Relaxed crystal structures

Bi2FeCrO6 (R3), relaxed in r2SCAN:
{"group": "R3", "cell": {"a": 5.546, "c": 13.74}, "sites": [["Bi", "3a", 0, 0, 0], ["Bi", "3a", 0, 0, 0.4958], ["Fe", "3a", 0, 0, 0.2237], ["Cr", "3a", 0, 0, 0.7161], ["O", "9b", 0.4446, 0.0201, 0.9557], ["O", "9b", 0.986, 0.5624, 0.4531]]}

La2NiFeO6 (C2/m), relaxed in r2SCAN:
{"group": "I2/m", "cell": {"a": 5.481, "b": 5.405, "c": 7.884, "beta": 90.72}, "sites": [["La", "4i", 0.5058, 0, 0.248], ["Fe", "2a", 0, 0, 0], ["Ni", "2c", 0, 0, 0.5], ["O", "4i", 0.0703, 0, 0.2421], ["O", "8j", 0.2535, 0.2526, 0.9612]]}

La2FePdO6 (C2/m), relaxed in r2SCAN:
{"group": "I2/m", "cell": {"a": 5.597, "b": 5.502, "c": 8.184, "beta": 90.33}, "sites": [["La", "4i", 0.5122, 0, 0.2483], ["Fe", "2a", 0, 0, 0], ["Pd", "2c", 0, 0, 0.5], ["O", "4i", 0.0911, 0, 0.2309], ["O", "8j", 0.2472, 0.2485, 0.9443]]}

La2FePtO6 (C2/m), relaxed in r2SCAN:
{"group": "I2/m", "cell": {"a": 5.692, "b": 5.555, "c": 7.977, "beta": 89.13}, "sites": [["La", "4i", 0.5114, 0, 0.2503], ["Fe", "2a", 0, 0, 0], ["Pt", "2c", 0, 0, 0.5], ["O", "4i", 0.0948, 0, 0.2492], ["O", "8j", 0.2427, 0.2488, 0.9444]]}

La2FePdO6 (C2/m), relaxed in r2SCAN:
{"group": "C2/m", "cell": {"a": 9.887, "b": 5.501, "c": 5.597, "beta": 124.14}, "sites": [["La", "4i", 0.2482, 0, 0.7361], ["Fe", "2a", 0, 0, 0], ["Pd", "2d", 0, 0.5, 0.5], ["O", "4i", 0.2309, 0, 0.1398], ["O", "8j", 0.0557, 0.2485, 0.3029]]}

Ac2FePdO6 (C2/m), relaxed in r2SCAN:
{"group": "I2/m", "cell": {"a": 5.828, "b": 5.675, "c": 7.88, "beta": 89.18}, "sites": [["Ac", "4i", 0.5044, 0, 0.251], ["Fe", "2a", 0, 0, 0], ["Pd", "2c", 0, 0, 0.5], ["O", "4i", 0.0714, 0, 0.2488], ["O", "8j", 0.2368, 0.2423, 0.9619]]}

FeGeO3 (P-1), relaxed in r2SCAN:
{"group": "P-1", "cell": {"a": 4.936, "b": 4.94, "c": 5.306, "alpha": 66.59, "beta": 87.5, "gamma": 60.15}, "sites": [["Fe", "2i", 0.1067, 0.2736, 0.4289], ["Ge", "2i", 0.3405, 0.8136, 0.028], ["O", "2i", 0.0411, 0.0078, 0.2302], ["O", "2i", 0.3039, 0.2502, 0.7849], ["O", "2i", 0.4212, 0.3676, 0.2189]]}
